Relaxed surfaces of Hf2Zr6O4C5 (C2/m)

Miller indices refer to the conventional cell with roughly a = 16.9 Å, b = 3.3 Å, c = 9.7 Å, beta = 124.7°. A slab's termination, or an adsorbate's site, needn't be the most stable one. Unless it was free, the lattice is the bulk crystal's, which may come from another functional.

A (20-1) slab (10 C, 4 Hf, 8 O and 12 Zr atoms), relaxed in r2SCAN:
34
Lattice="3.2783 0 0 1.6392 8.5129 0 0 0 29.9424" pbc="T T F"
O 3.277 4.77 7.629
Zr 1.639 6.053 7.992
C 3.278 7.716 8.33
Hf 3.278 0.581 8.896
O 1.639 2.205 9.192
Zr 3.279 3.882 9.632
C 1.639 5.381 10.092
Zr 3.278 6.99 10.597
C 3.278 0.05 11.009
Zr 1.639 1.635 11.476
C 3.278 3.278 11.876
Zr 1.639 4.753 12.351
O 3.279 6.417 12.815
Hf 1.639 7.972 13.285
C 1.639 0.949 13.655
Zr 3.278 2.572 14.071
O 1.639 4.035 14.511
O 1.639 7.517 15.431
Zr 1.639 0.466 15.871
C 3.278 2.09 16.287
Hf 1.639 3.579 16.657
O 3.278 5.134 17.127
Zr 1.639 6.798 17.592
C 3.278 8.273 18.066
Zr 3.278 1.403 18.467
C 1.639 2.988 18.934
Zr 3.278 4.562 19.346
C 1.639 6.171 19.851
Zr 3.278 7.669 20.31
O 3.278 0.833 20.75
Hf 1.639 2.457 21.047
C 3.278 3.835 21.612
Zr 1.639 5.498 21.951
O 3.279 6.781 22.313

A (30-2) slab (25 C, 10 Hf, 20 O and 30 Zr atoms), relaxed in r2SCAN:
85
Lattice="3.2783 0 0 0 29.5106 0 0 0 24.2665" pbc="T T F"
C 1.639 5.072 7.431
O 1.639 2.043 7.514
Zr 0 3.35 7.534
O 1.639 8.211 7.464
Hf 0 6.543 7.622
Zr 0 9.987 7.634
C 1.639 11.495 7.558
Zr 0 13.182 7.613
C 1.639 14.772 7.576
Zr 0 16.415 7.614
C 1.639 18.177 7.585
O 1.639 21.331 7.578
C 1.639 24.366 7.648
Zr 0 26.072 7.669
O 1.639 27.426 7.676
Zr 0 19.659 7.842
Hf 0 22.881 7.904
Zr 1.639 1.659 9.698
C 0 3.241 9.722
Zr 1.639 4.934 9.796
C 0 6.576 9.791
C 0 9.94 9.804
O 0 13.182 9.788
C 0 16.331 9.847
C 0 26.231 9.825
Hf 1.639 27.793 9.789
O 0 29.427 9.755
Zr 1.639 8.226 9.855
Zr 1.639 11.479 9.943
Hf 1.639 14.82 9.909
Zr 1.639 17.953 9.918
O 0 19.552 9.884
O 0 23.005 9.892
Zr 1.639 24.601 9.995
C 1.639 1.684 11.99
Zr 0 3.237 12.039
O 1.639 4.964 12.08
Hf 0 6.592 12.111
C 1.639 8.115 12.116
Zr 0 9.792 12.115
O 1.639 14.855 12.095
C 1.639 27.865 12.133
Zr 0 29.493 12.109
O 1.639 11.365 12.171
Zr 0 16.428 12.152
C 1.639 18.105 12.15
Hf 0 19.628 12.155
O 1.639 21.256 12.186
Zr 0 22.984 12.228
Zr 0 26.238 12.157
C 1.639 24.537 12.276
Zr 1.639 1.619 14.272
Zr 1.639 8.267 14.348
Zr 1.639 14.742 14.323
O 0 3.216 14.374
O 0 6.668 14.383
C 0 9.889 14.419
Hf 1.639 11.4 14.358
Zr 1.639 17.995 14.411
C 0 29.5 14.442
O 0 13.039 14.479
C 0 16.28 14.462
C 0 19.645 14.475
Zr 1.639 21.286 14.47
C 0 22.979 14.545
O 0 26.304 14.512
Hf 1.639 27.938 14.477
Zr 1.639 24.562 14.568
Hf 0 3.34 16.362
Zr 0 6.561 16.424
Zr 0 0.149 16.598
C 1.639 1.854 16.619
Zr 0 16.233 16.633
Hf 0 19.678 16.645
O 1.639 28.305 16.59
O 1.639 4.889 16.688
C 1.639 8.044 16.681
Zr 0 9.805 16.653
C 1.639 11.448 16.69
Zr 0 13.039 16.653
C 1.639 14.725 16.708
Zr 0 22.87 16.733
O 1.639 18.009 16.802
C 1.639 21.148 16.835
O 1.639 24.177 16.753

A (311) slab (25 C, 10 Hf, 20 O and 30 Zr atoms), relaxed in r2SCAN:
85
Lattice="9.7635 0 0 3.1178 9.7711 0 0 0 24.493" pbc="T T F"
O 4.687 5.097 7.353
C 7.969 8.127 7.544
C 1.656 1.727 7.561
C 1.588 4.851 7.631
C 11.239 8.188 7.558
O 8.168 1.508 7.651
Zr 9.766 3.23 7.704
O 8.008 5.019 7.739
Hf 6.312 6.467 7.747
Zr 9.633 6.544 7.714
Zr 3.112 6.564 7.651
C 4.78 8.096 7.697
Zr 6.366 9.749 7.708
Zr 3.134 9.763 7.714
Hf 9.635 9.765 7.705
O 4.816 1.577 7.784
Zr 3.241 3.377 7.757
O 3.101 6.613 9.736
C 6.48 0.04 9.849
O 6.363 6.496 9.795
O 3.277 3.26 9.863
C 9.723 3.297 9.872
C 9.66 6.494 9.926
Zr 11.231 8.167 9.929
C 3.135 9.723 9.949
C 6.355 9.766 9.889
Zr 1.592 1.616 9.978
Hf 4.924 1.641 9.96
Zr 8.143 1.617 9.961
O 6.504 3.151 10.033
Zr 8.059 4.814 9.968
Zr 11.315 4.95 9.96
Zr 8.03 8.142 9.965
Hf 4.706 8.161 9.956
Zr 3.268 0.004 12.24
Zr 6.469 0.013 12.217
C 1.6 1.621 12.247
C 4.835 1.677 12.206
C 8.06 4.909 12.22
Zr 9.693 6.556 12.188
O 4.704 8.122 12.193
O 11.23 8.232 12.151
Hf 12.822 9.753 12.208
C 8.129 1.566 12.287
Zr 6.495 3.229 12.276
Zr 9.696 3.239 12.253
Hf 3.26 3.261 12.285
O 4.851 4.782 12.342
O 1.614 4.892 12.3
Zr 6.388 6.458 12.305
C 8.021 8.105 12.273
O 6.46 0.091 14.46
Zr 1.609 1.627 14.515
Zr 4.821 1.625 14.532
Hf 8.04 1.602 14.533
C 3.183 3.292 14.544
Hf 1.612 4.853 14.537
Zr 8.052 4.872 14.528
Zr 4.766 8.064 14.533
Zr 8.023 8.2 14.525
C 6.483 3.203 14.644
C 9.727 3.248 14.604
Zr 4.85 4.847 14.564
C 6.421 6.52 14.567
C 6.359 9.717 14.621
O 12.805 9.754 14.63
O 9.719 6.518 14.698
O 3.217 6.401 14.757
O 8.148 1.666 16.709
Hf 9.77 6.547 16.746
Zr 3.077 9.637 16.736
Zr 3.198 0.013 16.789
O 4.795 1.735 16.842
Hf 6.447 3.249 16.788
Zr 3.184 3.251 16.779
Zr 9.716 3.265 16.785
C 11.302 4.918 16.796
Zr 3.206 6.45 16.842
Zr 6.448 6.47 16.779
O 8.073 7.995 16.754
C 1.545 1.516 16.932
C 4.843 4.826 16.935
C 8.112 4.887 16.949
C 4.73 8.163 16.862
O 11.395 7.917 17.14
